Relaxed structures from a DFT study of an O vacancy in amorphous In-Ga-Zn oxide (In:Ga:Zn = 1:2:1)

They can include metastable forms and reference structures, such as a clean host or a free molecule. Learned potentials proposed many of the starting structures, and made any amorphous part.

A periodic cell (Ga36In18O98Zn18, charge +2), relaxed in HSE06:
170
Lattice="13.0226 0 0 0 13.0226 0 0 0 13.0226" pbc="T T T"
Ga 3.841 2.696 0.047
O 4.973 4.621 0.081
O 0.812 12.191 0.225
O 10.959 12.997 0.183
O 2.147 6.579 0.382
O 6.366 9.213 0.435
Zn 7.088 1.581 0.482
Ga 5.886 7.431 0.553
Zn 9.013 6.927 0.659
O 4.04 11.183 0.777
O 10.841 2.885 0.878
O 7.241 3.645 0.993
Zn 2.168 11.026 0.99
Ga 10.906 9.247 1.113
O 5.954 0.047 1.18
O 1.417 9.311 1.325
O 9.933 5.441 1.584
O 11.937 7.753 1.629
In 12.287 12.27 1.645
O 9.244 8.627 1.673
O 4.42 2.409 1.803
In 5.931 10.889 1.789
O 8.499 1.394 1.888
In 9.09 3.385 2.121
In 1.643 5.514 2.059
In 5.443 4.41 2.163
O 5.577 6.613 2.178
O 11.572 10.497 2.215
Zn 12.336 2.97 2.325
O 12.766 4.861 2.377
Ga 11.466 6.138 2.361
O 7.993 11.424 2.373
O 1.229 2.32 2.566
Zn 0.368 8.533 2.749
Zn 4.951 0.677 2.821
O 3.245 4.561 2.877
O 12.124 0.9 3.029
Ga 2.973 2.756 2.955
Ga 8.449 9.693 2.964
Ga 8.08 0.119 3.071
O 0.961 12.005 3.107
O 6.686 9.242 3.16
O 1.246 6.934 3.535
Ga 1.007 0.801 3.595
Ga 5.673 7.815 3.607
O 5.066 11.679 3.613
O 10.752 3.176 3.701
O 8.152 4.153 3.817
O 4.004 8.617 3.751
O 3.202 1.132 3.881
O 6.614 0.794 4.098
O 5.478 3.705 4.107
Zn 3.681 10.495 4.097
O 11.178 6.428 4.224
O 9.502 0.155 4.296
Ga 10.841 1.415 4.306
O 9.519 9.718 4.463
Ga 0.344 10.901 4.498
O 12.709 9.155 4.559
Zn 10.857 8.383 4.698
In 9.804 4.811 4.908
In 2.72 7.52 4.902
O 6.002 6.745 5.044
Zn 12.976 5.943 5.13
O 2.077 10.495 5.135
In 7.196 2.887 5.21
Ga 5.145 5.119 5.207
Ga 5.935 12.383 5.202
O 0.79 4.176 5.449
O 0.953 1.065 5.467
In 9.689 11.507 5.481
O 12.099 11.73 5.54
O 3.455 5.633 5.641
O 7.481 11.635 5.852
In 2.98 0.8 6
O 11.462 1.425 6.034
Zn 12.762 2.82 6.149
O 9.216 3.227 6.145
O 9.007 6.349 6.107
O 1.125 7.122 6.223
O 4.333 12.296 6.208
Ga 2.396 4.28 6.293
O 3.388 2.754 6.551
O 6.193 4.454 6.603
Zn 7.179 6.232 6.623
Zn 13.016 8.691 6.555
Ga 12.762 0.023 6.659
O 3.627 8.53 6.675
O 6.424 1.665 6.76
O 11.034 8.464 6.92
O 11.677 5.622 6.972
In 2.76 10.589 7.108
Ga 10.299 6.747 7.332
O 1.468 12.473 7.435
Zn 5.121 3.026 7.506
O 10.199 11.392 7.499
Zn 7.248 10.829 7.603
Ga 10.159 2.837 7.652
Ga 5.02 8.444 7.895
O 1.189 9.343 7.916
Ga 7.479 0.939 8.043
O 2.069 4.961 8.007
In 2.253 7.206 8.006
O 8.457 9.34 8.002
O 12.031 3.113 8.059
O 6.476 7.352 8.093
Ga 10.246 9.671 8.137
O 5.424 10.233 8.104
O 9.354 1.207 8.178
O 12.134 0.245 8.456
In 12.887 5.111 8.654
Ga 10.348 12.782 8.746
O 7.47 12.314 8.79
O 9.355 3.832 9.008
O 9.266 6.763 8.952
Ga 7.873 7.991 9.066
O 2.995 11.155 9.131
O 3.865 7.805 9.18
O 4.256 3.126 9.293
O 0.673 6.982 9.297
Ga 1.376 12.131 9.292
O 6.943 1.788 9.612
Ga 2.732 4.174 9.602
Ga 4.732 11.024 9.658
In 12.664 1.917 9.756
O 10.937 9.292 9.794
In 0.748 8.944 9.996
O 0.951 3.623 10.051
Ga 9.73 5.298 10.05
O 11.502 5.704 10.087
O 0.337 10.941 10.228
O 1.219 0.596 10.359
O 10.204 12.106 10.416
Ga 5.618 2.767 10.471
In 8.709 2.66 10.649
Zn 7.03 12.894 10.613
O 3.15 5.529 10.665
O 5.107 12.478 10.662
O 10.843 2.02 10.847
O 8.054 8.687 10.798
O 5.263 9.602 10.778
O 6.854 4.042 10.887
Zn 11.643 10.965 10.923
Ga 4.003 8.22 10.952
Ga 9.882 8.787 11.23
O 2.384 8.901 11.418
Ga 12.031 6.644 11.601
O 9.271 4.52 11.665
O 12.934 8.198 11.847
Ga 6.816 9.734 11.762
O 8.211 1.026 11.92
O 7.474 11.399 11.96
O 5.281 1.97 12.101
Zn 0.76 3.868 12.075
O 10.279 7.24 12.096
Ga 1.276 0.614 12.236
O 4.585 7.179 12.313
In 9.3 12.212 12.32
O 0.077 2 12.408
Ga 3.457 5.583 12.434
Ga 6.86 4.734 12.539
O 10.454 10.111 12.453
Ga 11.279 1.673 12.599
O 12.508 5.208 12.602
In 4.588 12.822 12.615
O 2.939 1.039 12.805
Zn 10.73 4.57 12.912
O 7.319 6.464 12.933
Ga 1.48 8.22 12.896
O 2.486 3.937 12.95

A periodic cell (Ga36In18O98Zn18), relaxed in r2SCAN:
170
Lattice="13.0226 0 0 0 13.0226 0 0 0 13.0226" pbc="T T T"
O 11.004 12.963 0.144
O 0.907 12.132 0.223
Zn 7.093 1.567 0.291
O 6.513 9.196 0.446
O 2.088 6.492 0.519
Ga 5.991 7.424 0.577
Zn 8.992 6.832 0.801
Ga 10.837 9.04 0.841
O 4.112 11.112 0.75
O 11.002 2.932 0.945
O 6.052 0.003 1.044
O 7.349 3.581 0.963
Zn 2.255 11.013 1.092
O 1.565 9.259 1.371
O 8.674 1.252 1.525
O 11.97 7.656 1.568
In 12.34 12.183 1.587
O 4.53 2.436 1.702
O 9.969 5.379 1.695
O 9.282 8.528 1.742
In 5.963 10.833 1.793
O 11.688 10.296 1.898
In 9.171 3.229 2.108
In 5.503 4.444 2.075
O 5.722 6.624 2.217
O 8.093 11.377 2.191
Zn 12.52 3.104 2.415
Ga 11.567 6.082 2.386
Zn 0.08 8.944 2.504
Zn 5.036 0.69 2.641
O 1.313 2.298 2.585
O 3.293 4.616 2.599
O 12.998 4.993 2.623
In 1.816 6.079 2.589
Ga 8.244 0.086 2.837
Ga 3.06 2.824 2.871
Ga 8.51 9.7 2.93
O 12.257 0.798 2.962
O 1.04 11.873 3.046
O 6.761 9.251 3.202
Ga 1.119 0.717 3.546
O 5.157 11.803 3.533
O 10.804 3.093 3.618
Ga 5.681 7.847 3.654
O 4.128 8.82 3.729
O 6.803 0.84 3.787
O 3.401 1.198 3.785
O 8.137 3.912 3.845
O 5.306 3.74 4.035
O 9.646 0.104 4.091
Ga 11.014 1.349 4.241
O 11.147 6.427 4.257
Zn 3.816 10.649 4.328
O 12.644 9.112 4.405
O 9.578 9.799 4.415
Ga 0.393 10.837 4.512
Zn 10.821 8.385 4.627
In 2.497 7.859 4.66
In 9.729 4.841 4.771
In 6.83 2.685 5.01
O 5.899 6.69 5.057
O 2.021 10.14 5.053
Ga 6.034 12.503 5.068
Ga 4.915 5.115 5.216
O 1.213 0.722 5.377
Zn 12.736 5.823 5.476
In 9.763 11.583 5.47
O 0.584 4.095 5.617
O 3.224 5.568 5.632
O 12.16 11.615 5.597
O 7.525 11.661 5.742
In 3.288 0.807 5.896
O 11.599 1.252 5.968
O 0.983 7.207 6.02
O 4.068 11.856 5.971
O 8.909 6.306 6.104
O 5.634 1.006 6.161
O 10.395 3.728 6.321
Zn 12.229 3.04 6.446
Ga 2.217 4.216 6.415
Ga 12.906 0.012 6.627
O 8.05 2.086 6.582
O 6.009 4.377 6.569
Zn 7.071 6.108 6.592
O 3.558 8.491 6.563
Zn 12.826 8.67 6.588
O 3.294 2.742 6.683
O 10.852 8.6 6.845
In 2.669 10.566 7.091
O 11.791 6.026 7.229
Ga 10.192 6.827 7.31
Zn 7.122 10.907 7.489
O 10.15 11.551 7.525
O 1.45 12.348 7.511
Ga 6.937 0.995 7.599
Ga 9.435 2.879 7.557
Zn 4.868 3.265 7.749
In 2.155 7.22 7.808
Ga 4.949 8.402 7.776
O 1.085 9.303 7.872
O 6.42 7.32 8.017
O 8.344 9.476 8.02
O 2.036 5.044 8.106
Ga 10.143 9.807 8.122
O 5.392 10.175 8.09
O 12.282 3.286 8.341
O 12.251 0.306 8.487
O 7.313 12.521 8.529
O 9.44 1.441 8.729
O 6.095 2.078 8.793
Ga 10.452 12.952 8.769
In 12.843 5.211 8.896
O 9.201 6.872 8.942
O 9.129 4.029 8.985
O 3.774 7.806 9.049
Ga 7.763 8.056 8.992
O 2.873 10.979 9.219
Ga 1.311 12.119 9.339
O 0.766 7.024 9.377
O 4.096 3.52 9.584
Ga 4.611 10.783 9.699
In 12.8 2.02 9.833
O 10.84 9.325 9.752
Ga 2.625 4.549 9.864
In 0.872 8.973 10.037
Ga 9.648 5.407 10.053
O 11.39 5.888 10.281
O 0.301 10.931 10.307
O 1.28 0.607 10.417
Ga 5.554 2.761 10.399
O 0.954 3.881 10.366
O 10.197 12.167 10.393
Zn 7.038 12.731 10.395
In 8.929 2.585 10.55
O 5.113 12.306 10.565
O 5.22 9.356 10.746
O 7.973 8.592 10.774
O 7.01 3.745 10.876
O 3.163 5.972 10.862
Ga 3.911 7.836 10.887
Zn 11.578 10.966 10.887
O 10.995 2.205 11.033
Ga 9.77 8.83 11.165
O 2.467 8.845 11.45
O 8.089 0.962 11.619
O 9.213 4.621 11.703
Ga 6.737 9.677 11.719
Ga 12.014 6.737 11.812
O 7.477 11.332 11.766
O 12.978 8.263 11.941
O 5.34 1.844 11.989
Ga 1.368 0.592 12.289
In 9.262 12.238 12.299
Zn 0.764 3.947 12.357
O 10.328 7.524 12.362
O 10.307 10.188 12.372
Ga 7.072 4.65 12.456
O 4.557 7.238 12.53
In 4.659 12.709 12.524
O 0.222 1.999 12.585
Ga 3.508 5.591 12.646
Ga 11.43 1.665 12.727
O 2.659 3.87 12.663
O 12.442 5.259 12.787
O 3.039 0.951 12.87
Zn 10.69 4.531 12.899
O 7.386 6.418 12.901
Ga 1.584 8.165 12.93
Ga 3.94 2.625 12.969
O 5.13 4.598 12.996

A periodic cell (Ga36In18O98Zn18), relaxed in HSE06:
170
Lattice="13.0226 0 0 0 13.0226 0 0 0 13.0226" pbc="T T T"
O 5.105 4.582 0
O 10.969 12.981 0.12
O 0.912 12.171 0.233
Zn 7.111 1.566 0.29
O 6.442 9.214 0.432
O 2.183 6.512 0.546
Ga 5.974 7.435 0.568
Zn 8.998 6.823 0.807
Ga 10.719 9.079 0.813
O 4.127 11.158 0.81
O 10.976 2.944 0.959
O 7.33 3.595 0.997
O 6.057 0.019 1.081
Zn 2.255 11.034 1.055
O 1.581 9.266 1.237
O 8.689 1.274 1.516
O 11.886 7.671 1.459
In 12.317 12.206 1.536
O 4.48 2.461 1.718
O 9.979 5.396 1.722
O 9.19 8.553 1.705
O 11.61 10.346 1.795
In 5.953 10.832 1.851
In 9.157 3.242 2.118
In 5.44 4.464 2.099
O 5.603 6.65 2.196
Zn 0.025 9.019 2.263
O 8.051 11.352 2.288
Zn 12.524 3.135 2.423
Ga 11.577 6.131 2.388
O 13.013 5.034 2.593
In 1.84 6.096 2.598
Zn 5.059 0.717 2.676
O 1.308 2.278 2.659
O 3.262 4.604 2.732
Ga 8.282 0.087 2.802
O 12.206 0.814 2.917
Ga 3.048 2.796 2.937
Ga 8.483 9.657 2.998
O 0.957 11.874 3.014
O 6.719 9.21 3.222
Ga 1.007 0.687 3.549
O 10.809 3.11 3.624
O 5.223 11.822 3.628
Ga 5.564 7.849 3.658
O 6.879 0.901 3.772
O 4.047 8.86 3.771
O 3.506 1.232 3.854
O 8.17 3.92 3.861
O 9.654 0.105 4.076
O 5.334 3.775 4.056
Ga 10.998 1.359 4.225
O 12.765 9.089 4.157
O 11.197 6.422 4.267
O 9.643 9.758 4.41
In 2.175 8.124 4.508
Zn 3.908 10.656 4.493
Ga 0.334 10.817 4.477
In 9.764 4.853 4.75
Zn 11.027 8.454 4.745
In 6.855 2.731 5.026
O 5.822 6.68 5.045
O 1.978 10.21 5.035
Ga 6.235 12.575 5.011
Ga 4.883 5.101 5.263
O 1.206 0.669 5.356
Zn 12.798 5.82 5.447
In 9.82 11.563 5.421
O 12.118 11.646 5.527
O 0.603 4.07 5.639
O 7.622 11.643 5.73
In 3.276 0.716 5.905
O 11.613 1.267 5.935
O 3.254 5.47 5.937
O 1.023 7.21 6.033
O 8.884 6.268 6.079
O 3.937 11.798 6.11
O 5.699 0.941 6.163
O 10.393 3.783 6.342
Zn 12.202 3.045 6.443
Ga 2.195 4.043 6.503
Ga 12.886 0.001 6.62
O 8.05 2.127 6.601
O 6.009 4.357 6.586
Zn 7.039 6.13 6.557
O 3.515 8.574 6.609
O 3.296 2.61 6.757
O 10.858 8.539 6.863
In 2.491 10.558 7.112
O 11.812 6.1 7.236
Ga 10.138 6.793 7.286
Zn 12.812 8.097 7.337
Zn 7.18 10.938 7.497
O 10.161 11.545 7.482
Ga 6.957 1.01 7.61
Ga 9.431 2.919 7.567
In 2.462 6.914 7.592
O 1.418 12.43 7.564
Zn 4.867 3.241 7.78
Ga 4.96 8.495 7.757
O 6.441 7.396 7.937
O 0.819 9.602 7.939
O 8.376 9.487 8.018
Ga 10.171 9.805 8.076
O 5.462 10.218 8.135
O 2.005 4.88 8.189
O 12.292 3.321 8.331
O 12.192 0.33 8.455
O 7.379 12.55 8.536
O 9.455 1.477 8.733
Ga 10.406 12.95 8.722
O 6.096 2.06 8.818
In 12.892 5.217 8.899
O 9.191 6.862 8.935
O 0.785 7.149 8.945
O 9.15 4.047 9.005
O 3.882 7.651 8.987
Ga 7.766 8.07 8.965
O 2.852 10.956 9.24
Ga 1.281 12.112 9.373
O 4.128 3.518 9.639
O 10.835 9.313 9.714
Ga 4.6 10.813 9.694
In 12.742 2.005 9.784
Ga 2.606 4.44 9.957
In 1.031 9.009 9.957
Ga 9.699 5.426 10.057
O 11.445 5.937 10.245
O 10.22 12.137 10.336
O 1.208 0.632 10.426
Ga 5.59 2.75 10.429
O 0.901 3.84 10.399
O 0.373 10.935 10.444
Zn 7.02 12.736 10.392
In 8.957 2.612 10.565
O 5.103 12.31 10.601
O 5.216 9.366 10.716
Ga 3.973 7.794 10.81
O 7.95 8.592 10.751
Zn 11.6 10.918 10.808
O 7.03 3.748 10.918
O 3.03 5.97 10.85
O 11.014 2.204 11.046
Ga 9.749 8.828 11.109
O 2.554 8.812 11.385
O 8.109 0.973 11.597
O 9.265 4.634 11.686
Ga 6.721 9.686 11.707
Ga 11.996 6.749 11.834
O 0.079 8.161 11.787
O 7.483 11.333 11.754
O 5.361 1.851 12.024
In 9.287 12.235 12.198
Ga 1.354 0.62 12.287
O 10.306 7.527 12.307
O 10.268 10.179 12.312
Zn 0.739 3.92 12.379
O 4.65 7.153 12.399
Ga 7.028 4.649 12.497
O 2.666 3.861 12.601
Ga 3.513 5.585 12.601
In 4.676 12.718 12.559
Ga 11.425 1.68 12.748
O 0.219 1.999 12.711
O 3.049 0.954 12.816
O 12.442 5.268 12.784
Ga 1.646 8.13 12.842
Zn 10.694 4.546 12.933
Ga 3.934 2.62 12.979
O 7.375 6.4 12.952

A periodic cell (Ga36In18O98Zn18), relaxed in r2SCAN:
170
Lattice="13.0226 0 0 0 13.0226 0 0 0 13.0226" pbc="T T T"
O 5.178 4.619 0.029
Ga 1.533 8.079 0.009
O 11.049 12.936 0.077
O 0.922 12.15 0.229
Zn 7.091 1.516 0.254
O 6.528 9.188 0.474
O 2.161 6.443 0.647
Ga 6.027 7.409 0.612
Zn 9.078 6.872 0.736
O 4.082 11.097 0.725
O 10.919 2.861 0.838
O 7.428 3.538 0.857
O 5.978 0.038 1.07
Ga 10.912 9.174 1.06
Zn 2.221 10.946 1.059
O 1.446 9.255 1.403
O 8.634 1.178 1.526
O 9.953 5.35 1.638
O 11.936 7.68 1.606
In 12.356 12.191 1.593
O 9.279 8.552 1.733
O 4.524 2.589 1.766
In 5.921 10.847 1.79
In 9.174 3.166 2.059
In 5.861 4.392 2.073
O 5.73 6.579 2.249
O 11.563 10.444 2.162
O 8.03 11.369 2.219
Zn 12.464 2.868 2.264
Ga 11.575 6.024 2.316
O 12.852 4.745 2.427
O 1.353 2.163 2.468
In 1.867 5.281 2.462
Zn 4.984 0.728 2.658
Zn 0.329 8.468 2.747
Ga 8.19 0.068 2.885
Ga 3.026 2.921 2.936
Ga 8.46 9.687 2.936
O 12.22 0.845 2.954
O 1.025 11.881 3.069
O 6.699 9.252 3.196
O 5.083 11.774 3.534
Ga 1.115 0.701 3.551
O 10.666 3.045 3.593
O 1.206 6.905 3.577
O 7.992 3.955 3.726
Ga 5.652 7.846 3.659
O 6.736 0.844 3.798
O 3.447 1.284 3.821
O 4.04 8.728 3.752
O 5.182 3.856 3.974
O 9.601 0.078 4.124
O 11.131 6.395 4.172
Ga 10.959 1.329 4.257
Zn 3.726 10.632 4.303
O 12.598 9.084 4.512
O 9.492 9.736 4.451
Ga 0.319 10.801 4.465
Zn 10.788 8.354 4.585
In 9.685 4.829 4.69
In 2.575 7.809 4.891
In 6.732 2.704 4.988
O 5.922 6.759 5.104
O 1.975 10.153 5.085
Ga 5.934 12.476 5.103
Ga 4.943 5.196 5.226
Zn 12.904 6.001 5.242
O 1.216 0.761 5.381
O 0.63 4.205 5.519
O 3.23 5.67 5.519
In 9.76 11.53 5.469
O 12.13 11.662 5.559
O 7.473 11.678 5.741
In 3.279 0.873 5.907
O 11.615 1.316 5.952
O 4.058 11.894 5.967
O 8.92 6.303 6.058
O 5.595 1.046 6.165
O 1.058 7.253 6.227
Zn 12.243 3.153 6.306
O 10.372 3.752 6.266
Ga 2.221 4.329 6.385
O 8.011 2.119 6.533
O 6.008 4.398 6.541
Ga 12.888 0.042 6.613
O 3.3 2.85 6.639
Zn 7.106 6.149 6.619
Zn 12.829 8.696 6.634
O 3.601 8.595 6.674
O 10.855 8.604 6.876
O 11.836 6.034 7.098
In 2.636 10.616 7.111
Ga 10.229 6.806 7.259
Ga 9.424 2.876 7.492
Zn 7.166 10.932 7.504
O 10.147 11.54 7.53
O 1.43 12.383 7.53
Ga 6.933 1.017 7.582
Zn 4.859 3.29 7.751
Ga 4.998 8.457 7.863
In 2.159 7.334 7.993
O 1.061 9.358 7.979
O 8.364 9.493 8.045
O 2.103 5.133 8.097
O 6.444 7.333 8.059
O 12.453 3.293 8.201
Ga 10.167 9.8 8.159
O 5.459 10.215 8.17
O 12.228 0.308 8.477
O 7.32 12.556 8.531
O 9.421 1.436 8.668
O 6.077 2.093 8.776
In 12.875 5.237 8.771
Ga 10.434 12.946 8.774
O 9.142 4.021 8.931
O 9.224 6.864 8.903
Ga 7.811 8.067 9.017
O 3.829 7.852 9.14
O 2.892 11.037 9.236
Ga 1.307 12.137 9.364
O 0.728 7.03 9.493
O 4.09 3.531 9.586
In 12.842 2.042 9.737
Ga 4.626 10.841 9.73
O 10.867 9.342 9.801
Ga 2.638 4.586 9.859
Ga 9.658 5.401 10.013
O 11.421 5.777 10.182
In 0.809 9 10.151
O 0.986 3.878 10.336
O 1.279 0.635 10.433
Ga 5.542 2.756 10.395
O 0.305 10.979 10.383
O 10.151 12.147 10.397
Zn 7.064 12.736 10.4
In 8.935 2.584 10.493
O 5.131 12.372 10.58
O 6.996 3.767 10.808
O 7.998 8.63 10.793
O 5.191 9.435 10.834
O 11.03 2.177 10.917
O 3.174 5.986 10.894
Zn 11.569 11.005 10.934
Ga 3.911 7.907 10.974
Ga 9.814 8.808 11.227
O 8.116 0.976 11.603
O 2.42 8.819 11.556
O 9.208 4.577 11.65
Ga 12.014 6.69 11.689
Ga 6.755 9.686 11.751
O 7.472 11.357 11.819
O 5.348 1.88 12.013
O 12.947 8.214 11.997
O 10.269 7.319 12.178
Ga 1.372 0.629 12.314
Zn 0.776 3.945 12.31
In 9.262 12.235 12.336
Ga 7.139 4.666 12.375
O 10.377 10.131 12.46
In 4.618 12.723 12.529
Ga 11.432 1.637 12.61
O 0.217 2.02 12.629
O 4.591 7.252 12.564
O 12.446 5.25 12.719
Ga 3.557 5.613 12.665
O 2.659 3.913 12.776
O 3.047 1.007 12.886
Zn 10.691 4.531 12.873
O 7.413 6.402 12.936
Ga 3.966 2.673 13.017

A periodic cell (Ga36In18O98Zn18), relaxed in HSE06:
170
Lattice="13.0226 0 0 0 13.0226 0 0 0 13.0226" pbc="T T T"
O 5.179 4.634 0.004
O 11.017 12.95 0.09
O 0.901 12.153 0.235
Zn 7.103 1.522 0.263
O 6.498 9.206 0.465
O 2.185 6.446 0.648
Ga 6.021 7.42 0.599
Zn 9.076 6.874 0.738
O 10.903 2.862 0.85
O 4.076 11.124 0.757
O 7.418 3.573 0.888
O 5.972 0.05 1.069
Ga 10.894 9.175 1.057
Zn 2.206 10.947 1.065
O 1.442 9.246 1.384
O 8.614 1.223 1.569
O 9.956 5.358 1.641
O 11.914 7.687 1.618
In 12.332 12.178 1.579
O 4.487 2.604 1.742
O 9.259 8.568 1.721
In 5.912 10.856 1.807
In 5.799 4.405 2.029
In 9.173 3.189 2.089
O 11.53 10.452 2.146
O 5.707 6.59 2.23
Zn 12.447 2.891 2.289
Ga 11.567 6.031 2.329
O 8.004 11.381 2.252
O 12.859 4.77 2.412
O 1.323 2.141 2.509
In 1.868 5.292 2.455
Zn 5.003 0.753 2.666
Zn 0.336 8.453 2.735
Ga 8.191 0.08 2.896
O 12.193 0.807 2.948
Ga 2.991 2.908 2.92
Ga 8.45 9.694 2.936
O 0.999 11.863 3.063
O 6.693 9.246 3.179
Ga 1.042 0.673 3.56
O 10.705 3.041 3.592
O 1.243 6.914 3.57
Ga 5.649 7.843 3.647
O 5.093 11.779 3.551
O 6.743 0.855 3.814
O 3.499 1.333 3.83
O 8.068 3.936 3.789
O 4.046 8.727 3.775
O 5.256 3.877 3.95
O 9.59 0.086 4.147
O 11.133 6.389 4.183
Ga 10.956 1.325 4.256
Zn 3.743 10.628 4.337
O 9.486 9.739 4.447
O 12.607 9.081 4.502
Ga 0.321 10.796 4.472
Zn 10.798 8.368 4.593
In 9.716 4.829 4.732
In 2.586 7.806 4.898
In 6.759 2.714 4.988
O 5.932 6.756 5.085
O 1.972 10.154 5.097
Ga 5.949 12.487 5.102
Ga 4.96 5.193 5.206
Zn 12.912 5.993 5.259
O 1.242 0.705 5.374
O 0.638 4.203 5.533
O 3.247 5.653 5.499
In 9.74 11.526 5.463
O 12.126 11.649 5.56
O 7.471 11.67 5.744
In 3.296 0.884 5.875
O 11.662 1.312 5.923
O 4.043 11.905 5.979
O 8.933 6.292 6.082
O 5.6 1.04 6.164
O 1.072 7.253 6.223
Zn 12.251 3.143 6.326
O 10.372 3.716 6.279
Ga 2.235 4.328 6.38
O 6.003 4.399 6.532
Ga 12.889 0.021 6.61
O 7.989 2.131 6.561
O 3.292 2.838 6.647
Zn 7.103 6.16 6.609
Zn 12.845 8.694 6.642
O 3.605 8.597 6.677
O 10.865 8.603 6.884
O 11.834 6.03 7.107
In 2.627 10.624 7.111
Ga 10.235 6.813 7.275
Ga 9.403 2.88 7.51
Zn 7.167 10.94 7.516
O 10.135 11.539 7.515
O 1.393 12.348 7.544
Ga 6.905 1.024 7.591
Zn 4.853 3.298 7.752
Ga 4.999 8.465 7.866
In 2.172 7.33 7.984
O 1.085 9.344 7.986
O 8.363 9.49 8.046
O 2.115 5.138 8.086
O 6.448 7.347 8.053
Ga 10.159 9.802 8.149
O 12.463 3.303 8.216
O 5.46 10.216 8.178
O 12.21 0.328 8.456
O 7.309 12.57 8.536
O 9.424 1.441 8.682
O 6.047 2.085 8.787
In 12.879 5.239 8.772
Ga 10.431 12.95 8.752
O 9.14 4.017 8.949
O 9.223 6.859 8.909
Ga 7.814 8.065 9.015
O 3.835 7.84 9.132
O 2.907 11.058 9.225
Ga 1.31 12.12 9.371
O 0.737 7.027 9.463
O 4.109 3.572 9.592
In 12.825 2.035 9.727
Ga 4.629 10.843 9.733
Ga 2.636 4.594 9.849
O 10.841 9.336 9.79
Ga 9.665 5.399 10.018
In 0.836 8.977 10.147
O 11.424 5.791 10.17
O 0.996 3.864 10.319
O 1.237 0.619 10.433
Ga 5.544 2.776 10.401
O 0.319 10.944 10.372
O 10.191 12.144 10.374
Zn 7.05 12.745 10.407
In 8.95 2.585 10.507
O 5.132 12.349 10.619
O 7.014 3.749 10.833
O 7.993 8.624 10.791
O 5.197 9.434 10.824
O 11.034 2.175 10.929
O 3.154 5.995 10.887
Zn 11.578 10.961 10.905
Ga 3.918 7.905 10.961
Ga 9.805 8.799 11.222
O 2.432 8.815 11.547
O 8.13 0.977 11.608
O 9.217 4.582 11.651
Ga 12.01 6.683 11.689
Ga 6.756 9.691 11.745
O 7.508 11.343 11.792
O 5.334 1.889 12.007
O 12.973 8.183 11.978
O 10.275 7.323 12.178
Ga 1.349 0.621 12.309
Zn 0.775 3.932 12.285
In 9.288 12.228 12.273
Ga 7.145 4.672 12.385
O 10.385 10.119 12.443
O 4.603 7.244 12.536
In 4.609 12.727 12.548
Ga 11.425 1.644 12.627
O 0.208 2.014 12.64
Ga 3.558 5.613 12.644
O 12.444 5.238 12.696
O 2.662 3.915 12.751
O 3.032 0.996 12.851
Zn 10.692 4.53 12.889
O 7.411 6.411 12.937
Ga 3.941 2.657 12.996
Ga 1.549 8.071 13.02
